Relaxed structures from a DFT study of Mg on Ga's site at the Ga core of the 30° Shockley partial in GaAs (F-43m)

They can include metastable forms and reference structures, such as a clean host or a free molecule. Learned potentials proposed many of the starting structures, and made any amorphous part.

The defect in the dipole's cell (As288Ga287Mg, charge +1), relaxed in r2SCAN:
576
Lattice="21.4436 -19.6645 0.9696 20.3312 19.6645 -0.8532 0 0 16.0337" pbc="T T T"
As 12.494 9.401 -0.355
Ga 28.721 10.225 -0.29
As 17.197 6.131 -0.181
Ga 26.453 6.945 -0.191
As 19.488 9.395 -0.166
As 26.424 9.393 -0.206
Ga 14.828 10.21 -0.235
Ga 21.804 10.208 -0.158
As 14.854 12.672 -0.216
Ga 24.113 13.478 -0.156
As 21.911 2.851 -0.058
Ga 17.263 3.681 -0.111
Ga 24.212 3.671 -0.076
As 24.151 6.122 -0.143
Ga 19.516 6.942 -0.146
As 21.804 12.663 -0.131
Ga 17.186 13.485 -0.143
As 17.25 15.942 -0.068
As 24.136 15.932 -0.087
Ga 19.581 16.778 -0.037
As 12.972 -0.455 0.143
As 19.728 -0.415 0.073
Ga 15.218 0.414 0.058
Ga 22.029 0.4 0.06
Ga 12.989 -2.916 0.286
Ga 26.84 -2.875 0.264
As 29.285 -6.953 0.414
As 31.626 -3.61 0.423
Ga 10.729 -6.302 0.465
Ga 31.614 -6.092 0.509
As 10.758 -3.894 0.472
As 8.391 -7.006 0.589
Ga 6.099 -2.9 0.711
Ga 33.984 -2.806 0.831
As 6.14 -0.426 0.848
Ga 3.903 0.443 0.951
As 41.221 -0.422 1.075
Ga 38.935 0.419 1.128
As 34.12 -0.345 1.166
As 4.222 2.884 1.193
Ga 6.584 3.684 1.261
As 6.637 6.141 1.368
Ga 34.486 3.751 1.478
As 34.526 6.193 1.521
Ga 8.983 6.923 1.559
Ga 11.328 10.244 1.623
As 11.429 2.808 1.683
As 32.178 3.018 1.671
As 13.69 6.127 1.725
Ga 29.887 7.036 1.699
As 29.884 9.465 1.705
As 9.582 -0.621 1.759
Ga 13.745 3.672 1.801
As 27.614 6.144 1.808
Ga 16.018 6.942 1.808
As 16.002 9.398 1.781
As 22.96 9.39 1.844
Ga 18.326 10.211 1.835
Ga 25.268 10.205 1.807
As 25.261 12.656 1.831
As 18.435 2.857 1.919
As 25.376 2.858 1.935
Ga 20.745 3.671 1.934
Ga 27.67 3.688 1.872
As 20.68 6.124 1.868
Ga 22.991 6.938 1.861
As 18.34 12.667 1.863
Ga 20.66 13.486 1.884
Ga 23.027 16.775 1.945
As 30.013 -0.415 2.013
As 20.71 15.943 1.959
As 16.282 -0.413 2.119
As 23.188 -0.425 2.084
Ga 11.767 0.395 2.075
Ga 18.582 0.409 2.081
Ga 25.471 0.405 2.071
As 18.732 -16.784 2.184
Ga 21.046 -15.954 2.158
As 21.108 -13.5 2.241
As 21.037 -3.688 2.2
Ga 16.412 -2.864 2.22
Ga 23.346 -2.875 2.209
Ga 16.499 -12.662 2.298
Ga 23.429 -12.685 2.255
As 16.501 -10.214 2.328
As 23.448 -10.229 2.288
Ga 18.811 -9.403 2.286
Ga 25.773 -9.42 2.335
As 18.786 -6.951 2.274
As 25.762 -6.963 2.314
Ga 14.157 -6.15 2.349
Ga 21.097 -6.14 2.262
As 14.118 -3.699 2.306
As 28.042 -3.688 2.305
Ga 30.359 -2.832 2.347
Ga 28.086 -6.146 2.389
Ga 9.555 -3.009 2.403
Ga 32.142 0.671 2.359
As 30.449 -10.266 2.49
Ga 11.874 -9.426 2.465
As 11.861 -6.987 2.493
As 32.791 -6.944 2.544
Ga 7.232 -6.199 2.609
Ga 35.131 -6.152 2.741
As 7.249 -3.755 2.662
Ga 7.493 0.414 2.738
As 35.185 -3.689 2.81
Ga 37.542 -2.888 2.909
As 2.837 -0.425 2.959
Ga 0.557 0.423 3.008
As 37.773 -0.431 3.1
Ga 35.492 0.388 3.152
As 7.797 2.826 3.255
As 35.618 2.866 3.429
Ga 33.379 6.998 3.546
Ga 10.171 3.583 3.609
As 10.165 6.068 3.596
Ga 31.078 3.859 3.696
As 31.049 6.272 3.685
Ga 12.493 6.925 3.703
As 12.495 9.4 3.653
Ga 28.728 10.242 3.727
As 14.928 2.854 3.85
As 17.191 6.124 3.829
Ga 26.457 6.955 3.815
As 19.489 9.394 3.843
As 26.428 9.405 3.804
Ga 14.827 10.214 3.77
As 14.848 12.678 3.787
As 28.841 2.867 3.864
Ga 17.254 3.671 3.902
Ga 24.217 3.676 3.931
As 24.155 6.128 3.868
Ga 19.512 6.939 3.864
Ga 21.806 10.211 3.851
As 21.815 12.668 3.877
Ga 17.18 13.485 3.867
Ga 24.128 13.489 3.852
As 17.236 15.943 3.944
As 24.179 15.947 3.92
Ga 28.912 0.39 4.04
As 21.918 2.855 3.952
Ga 19.565 16.775 3.973
As 19.762 -0.417 4.085
As 26.63 -0.422 4.096
Ga 15.059 0.411 4.091
Ga 22.052 0.405 4.079
As 22.189 -16.781 4.154
Ga 17.583 -15.954 4.205
Ga 24.518 -15.951 4.173
As 17.578 -3.687 4.222
As 24.528 -3.694 4.235
Ga 19.879 -2.868 4.196
As 12.734 -0.434 4.198
As 17.641 -13.498 4.283
As 24.586 -13.497 4.262
Ga 19.953 -12.678 4.253
Ga 26.918 -12.687 4.33
As 19.966 -10.223 4.287
Ga 15.35 -9.405 4.344
Ga 22.283 -9.41 4.289
As 15.328 -6.958 4.338
As 22.265 -6.956 4.275
Ga 17.632 -6.138 4.28
Ga 24.585 -6.147 4.303
Ga 12.94 -2.881 4.299
Ga 26.843 -2.869 4.274
As 13.05 -10.233 4.431
As 26.95 -10.226 4.353
As 29.296 -6.939 4.417
As 31.656 -3.589 4.414
Ga 29.285 -9.414 4.465
Ga 10.669 -6.134 4.484
Ga 31.626 -6.076 4.508
As 10.636 -3.656 4.497
As 8.38 -6.979 4.605
Ga 6.168 -2.902 4.714
Ga 34.04 -2.855 4.822
As 6.416 -0.438 4.809
Ga 4.091 0.417 4.926
Ga 32.26 0.657 4.858
As 41.161 -0.424 5.095
Ga 38.882 0.422 5.146
As 34.392 -0.431 5.191
As 4.25 2.874 5.192
Ga 6.598 3.676 5.255
As 6.648 6.137 5.364
Ga 34.518 3.771 5.455
As 34.54 6.206 5.528
As 32.239 2.983 5.637
Ga 8.988 6.925 5.56
Ga 11.328 10.246 5.629
As 11.386 2.785 5.714
As 13.678 6.111 5.738
Ga 29.899 7.016 5.711
As 29.888 9.45 5.716
Ga 13.724 3.649 5.819
Ga 27.671 3.69 5.846
As 27.617 6.144 5.813
Ga 16.009 6.934 5.815
As 15.997 9.392 5.786
Ga 18.323 10.208 5.842
Ga 25.264 10.202 5.818
As 25.254 12.65 5.847
As 18.438 2.858 5.926
As 25.381 2.857 5.943
Ga 20.747 3.674 5.941
As 20.68 6.125 5.876
Ga 22.989 6.939 5.869
As 22.957 9.39 5.853
As 18.34 12.666 5.868
Ga 20.66 13.487 5.888
Ga 23.031 16.782 5.94
As 30.267 -0.346 6.004
As 20.714 15.944 5.958
As 16.301 -0.42 6.068
As 23.211 -0.419 6.106
Ga 18.59 0.41 6.058
Ga 25.504 0.406 6.09
As 18.724 -16.782 6.191
Ga 21.041 -15.95 6.167
As 21.105 -13.496 6.249
As 21.045 -3.683 6.215
Ga 16.411 -2.871 6.214
Ga 23.356 -2.871 6.222
Ga 16.512 -12.655 6.303
Ga 23.426 -12.674 6.264
As 16.507 -10.208 6.34
As 23.452 -10.219 6.296
Ga 18.816 -9.398 6.297
Ga 25.779 -9.408 6.345
As 18.79 -6.947 6.288
As 25.777 -6.948 6.321
Ga 14.161 -6.157 6.342
Ga 21.102 -6.136 6.274
As 14.119 -3.706 6.284
As 28.077 -3.663 6.304
Ga 30.399 -2.79 6.333
Ga 11.627 0.385 6.272
Ga 11.876 -9.436 6.434
As 11.864 -6.997 6.432
Ga 28.105 -6.128 6.393
As 30.451 -10.264 6.494
As 32.791 -6.94 6.549
Ga 7.224 -6.207 6.634
Ga 9.522 -3.005 6.621
As 7.223 -3.769 6.711
Ga 35.134 -6.167 6.758
As 35.19 -3.705 6.834
Ga 37.541 -2.887 6.93
As 2.869 -0.415 6.9
Ga 7.351 0.435 6.939
Ga 0.58 0.425 6.968
As 37.761 -0.426 7.152
Ga 35.499 0.459 7.194
As 9.516 -0.613 7.252
As 7.759 2.853 7.283
As 35.626 2.908 7.436
Ga 10.149 3.601 7.631
As 10.155 6.079 7.607
Ga 33.38 7.012 7.55
Ga 31.081 3.763 7.656
As 31.076 6.204 7.682
Ga 12.489 6.929 7.711
As 12.493 9.403 7.66
Ga 28.721 10.225 7.734
As 17.194 6.134 7.837
Ga 26.453 6.942 7.822
As 26.424 9.392 7.812
Ga 14.829 10.207 7.779
As 14.855 12.667 7.798
As 14.948 2.852 7.856
As 28.826 2.892 7.869
Ga 17.26 3.683 7.906
Ga 24.216 3.673 7.937
As 24.15 6.124 7.876
Ga 19.513 6.943 7.871
As 19.486 9.396 7.852
Ga 21.801 10.21 7.86
As 21.802 12.664 7.888
Ga 17.186 13.485 7.875
Ga 24.111 13.48 7.862
As 24.134 15.934 7.932
Ga 29.032 0.452 7.982
As 21.914 2.852 7.959
As 17.25 15.944 7.953
Ga 19.583 16.778 7.981
As 19.73 -0.413 8.095
As 26.735 -0.411 8.087
Ga 15.213 0.415 8.076
Ga 22.033 0.401 8.085
As 22.194 -16.781 8.154
Ga 24.524 -15.954 8.171
Ga 17.604 -15.943 8.218
As 17.563 -3.681 8.231
As 24.553 -3.68 8.242
Ga 19.868 -2.864 8.203
As 12.968 -0.456 8.16
As 17.647 -13.49 8.294
As 24.589 -13.499 8.261
Ga 19.96 -12.673 8.264
Ga 26.924 -12.697 8.332
As 19.974 -10.218 8.296
Ga 22.291 -9.403 8.298
As 15.314 -6.952 8.348
As 22.277 -6.948 8.283
Ga 17.621 -6.134 8.289
Ga 24.598 -6.137 8.31
Ga 12.987 -2.916 8.303
Ga 26.877 -2.864 8.277
As 13.03 -10.208 8.439
As 26.952 -10.232 8.359
Ga 15.341 -9.402 8.352
As 29.294 -6.943 8.427
As 31.637 -3.603 8.422
Ga 29.284 -9.419 8.472
Ga 10.728 -6.302 8.483
Ga 31.624 -6.092 8.52
As 10.756 -3.894 8.489
As 8.39 -7.006 8.611
Ga 6.097 -2.898 8.73
Ga 34.001 -2.889 8.828
As 6.138 -0.425 8.868
Ga 3.901 0.444 8.97
As 41.23 -0.422 9.096
Ga 38.948 0.423 9.149
As 34.296 -0.424 9.155
As 4.22 2.885 9.21
Ga 6.582 3.685 9.278
As 6.637 6.141 9.384
Ga 34.55 3.778 9.48
As 34.537 6.211 9.534
Ga 32.231 0.663 9.644
Ga 8.982 6.923 9.575
Ga 11.326 10.243 9.64
As 11.428 2.808 9.7
As 32.23 3.046 9.697
As 13.689 6.129 9.742
Ga 29.909 6.997 9.703
As 29.893 9.436 9.715
As 9.581 -0.621 9.777
Ga 13.743 3.673 9.818
As 27.622 6.141 9.821
Ga 16.016 6.944 9.826
As 15.999 9.4 9.8
Ga 25.267 10.205 9.823
As 25.26 12.655 9.848
As 18.433 2.858 9.934
As 25.381 2.854 9.946
Ga 20.744 3.673 9.948
Ga 27.668 3.69 9.882
As 20.678 6.125 9.884
Ga 22.989 6.939 9.878
As 22.958 9.391 9.86
Ga 18.324 10.212 9.853
As 18.337 12.669 9.882
Ga 20.657 13.488 9.902
As 20.708 15.944 9.979
Ga 23.025 16.776 9.965
As 16.278 -0.414 10.135
As 23.233 -0.419 10.087
As 30.145 -0.407 10.1
Ga 11.764 0.396 10.093
Ga 18.576 0.41 10.095
Ga 25.536 0.403 10.069
As 18.736 -16.779 10.204
Ga 21.051 -15.95 10.176
As 21.048 -3.682 10.214
Ga 16.41 -2.866 10.236
Ga 23.36 -2.87 10.222
As 21.111 -13.496 10.257
Ga 16.514 -12.654 10.314
Ga 23.432 -12.68 10.272
As 16.506 -10.208 10.343
As 23.454 -10.223 10.305
Ga 18.817 -9.397 10.302
As 25.775 -6.952 10.331
As 18.792 -6.947 10.289
Ga 21.104 -6.134 10.277
As 14.117 -3.701 10.322
As 28.077 -3.671 10.325
Ga 25.78 -9.412 10.352
Ga 14.156 -6.154 10.365
Ga 28.103 -6.136 10.408
Ga 9.554 -3.008 10.42
Ga 30.42 -2.864 10.391
As 30.447 -10.266 10.505
Ga 11.876 -9.434 10.478
As 11.861 -6.993 10.508
As 32.787 -6.944 10.564
Ga 7.231 -6.197 10.627
As 7.248 -3.754 10.68
Ga 35.133 -6.173 10.76
As 35.187 -3.713 10.831
Ga 7.492 0.415 10.756
Ga 37.535 -2.886 10.928
As 2.834 -0.424 10.98
Ga 0.554 0.423 11.033
As 37.759 -0.421 11.112
Ga 35.5 0.462 11.2
As 7.796 2.826 11.271
As 35.619 2.916 11.471
Ga 10.171 3.583 11.626
As 10.164 6.068 11.613
Ga 33.384 6.993 11.57
As 31.064 6.226 11.693
Ga 12.492 6.926 11.72
As 12.493 9.4 11.671
Ga 28.733 10.231 11.734
Ga 31.052 3.799 11.756
As 17.19 6.125 11.846
Ga 26.459 6.952 11.83
As 26.43 9.402 11.817
Ga 14.825 10.215 11.792
As 14.843 12.68 11.815
As 14.928 2.854 11.866
As 28.813 2.876 11.894
Ga 17.253 3.672 11.918
Ga 24.217 3.675 11.942
As 24.156 6.127 11.88
Ga 19.51 6.94 11.88
As 19.488 9.394 11.86
Ga 21.805 10.211 11.868
As 21.814 12.668 11.894
Ga 17.175 13.489 11.885
Ga 24.128 13.488 11.869
As 24.179 15.947 11.937
As 21.917 2.854 11.962
As 17.227 15.948 11.965
Ga 19.559 16.776 11.993
As 19.768 -0.417 12.089
As 26.682 -0.42 12.101
Ga 15.058 0.411 12.108
Ga 22.06 0.404 12.074
Ga 28.969 0.431 12.117
As 22.187 -16.781 12.174
Ga 24.516 -15.952 12.191
Ga 17.599 -15.943 12.23
As 17.579 -3.687 12.236
As 24.538 -3.689 12.248
Ga 19.881 -2.868 12.208
As 12.733 -0.435 12.215
As 17.647 -13.488 12.305
As 24.584 -13.498 12.28
Ga 19.959 -12.673 12.271
Ga 26.917 -12.69 12.347
As 19.969 -10.218 12.304
Ga 22.286 -9.407 12.305
As 22.268 -6.952 12.29
Ga 17.632 -6.138 12.295
Ga 24.589 -6.145 12.318
Ga 12.94 -2.883 12.315
Ga 26.858 -2.873 12.293
As 13.048 -10.238 12.446
As 26.948 -10.229 12.371
Ga 15.35 -9.407 12.361
As 15.327 -6.96 12.353
As 29.292 -6.946 12.44
Ga 29.283 -9.419 12.483
Ga 10.67 -6.138 12.499
Ga 31.622 -6.088 12.537
As 10.637 -3.66 12.512
As 31.659 -3.603 12.47
As 8.382 -6.988 12.616
Ga 6.168 -2.901 12.732
Ga 34.056 -2.867 12.844
As 6.415 -0.438 12.826
Ga 4.091 0.417 12.944
As 34.357 -0.45 13.12
As 41.143 -0.422 13.116
Ga 38.856 0.421 13.174
As 4.25 2.873 13.209
Ga 6.598 3.675 13.272
As 6.647 6.135 13.381
Ga 34.506 3.813 13.516
As 34.55 6.239 13.559
Ga 8.987 6.923 13.577
Ga 11.326 10.243 13.649
As 11.387 2.784 13.731
As 32.224 3.076 13.718
Ga 29.903 7.005 13.722
As 29.889 9.442 13.722
Ga 13.725 3.648 13.836
As 13.678 6.111 13.755
As 27.615 6.146 13.829
Ga 16.009 6.934 13.833
As 15.997 9.393 13.805
Ga 25.266 10.2 13.832
As 18.44 2.857 13.94
Ga 27.652 3.696 13.899
As 20.681 6.123 13.891
Ga 22.991 6.936 13.884
As 22.959 9.388 13.868
Ga 18.322 10.208 13.859
As 25.255 12.649 13.861
As 18.339 12.666 13.884
Ga 20.66 13.487 13.904
As 25.367 2.854 13.956
Ga 20.749 3.672 13.954
As 20.713 15.944 13.974
Ga 23.031 16.782 13.956
As 16.304 -0.42 14.081
As 23.197 -0.423 14.101
As 30.061 -0.448 14.145
Ga 18.595 0.408 14.067
Ga 25.487 0.401 14.08
Mg 32.31 0.608 14.081
As 18.719 -16.784 14.217
Ga 21.037 -15.954 14.188
As 21.042 -3.684 14.228
Ga 16.412 -2.871 14.229
Ga 23.352 -2.873 14.232
As 21.1 -13.5 14.268
Ga 23.42 -12.682 14.282
Ga 16.52 -12.639 14.327
As 23.443 -10.229 14.314
Ga 18.819 -9.392 14.314
As 25.756 -6.971 14.34
As 18.79 -6.943 14.304
Ga 21.102 -6.136 14.289
As 14.12 -3.706 14.3
As 28.035 -3.713 14.334
Ga 11.628 0.384 14.289
As 16.511 -10.197 14.359
Ga 25.768 -9.424 14.363
As 11.864 -6.999 14.448
Ga 14.161 -6.157 14.359
Ga 28.079 -6.163 14.417
Ga 30.346 -2.863 14.391
As 30.449 -10.266 14.513
Ga 11.875 -9.438 14.451
As 32.786 -6.946 14.576
Ga 7.226 -6.211 14.645
Ga 9.523 -3.007 14.637
As 7.225 -3.772 14.725
Ga 35.124 -6.156 14.787
As 35.17 -3.695 14.878
As 2.865 -0.416 14.916
Ga 37.522 -2.888 14.951
Ga 0.575 0.423 14.985
Ga 7.353 0.435 14.955
As 37.719 -0.427 15.18
Ga 35.435 0.423 15.214
As 9.518 -0.614 15.267
As 7.76 2.853 15.299
As 35.606 2.891 15.469
Ga 10.15 3.601 15.648
As 10.155 6.079 15.624
Ga 33.367 7.019 15.583
Ga 31.055 3.822 15.717
As 31.048 6.249 15.725
Ga 12.489 6.928 15.729
As 14.951 2.852 15.873
As 28.809 2.88 15.892
Ga 28.865 0.418 16.044
As 26.604 -0.427 16.117
As 22.193 -16.784 16.172
Ga 17.582 -15.952 16.241
Ga 24.523 -15.956 16.188
As 17.563 -3.681 16.248
Ga 19.867 -2.865 16.218
As 17.641 -13.496 16.315
As 24.587 -13.502 16.279
Ga 19.953 -12.679 16.283
Ga 26.922 -12.701 16.349
As 19.967 -10.225 16.313
Ga 22.283 -9.412 16.316
As 22.264 -6.958 16.3
Ga 24.582 -6.15 16.329
Ga 17.621 -6.133 16.306
As 24.525 -3.696 16.259
As 26.948 -10.239 16.377
Ga 15.339 -9.398 16.373
As 15.313 -6.949 16.366
As 13.028 -10.201 16.461
Ga 29.28 -9.425 16.492
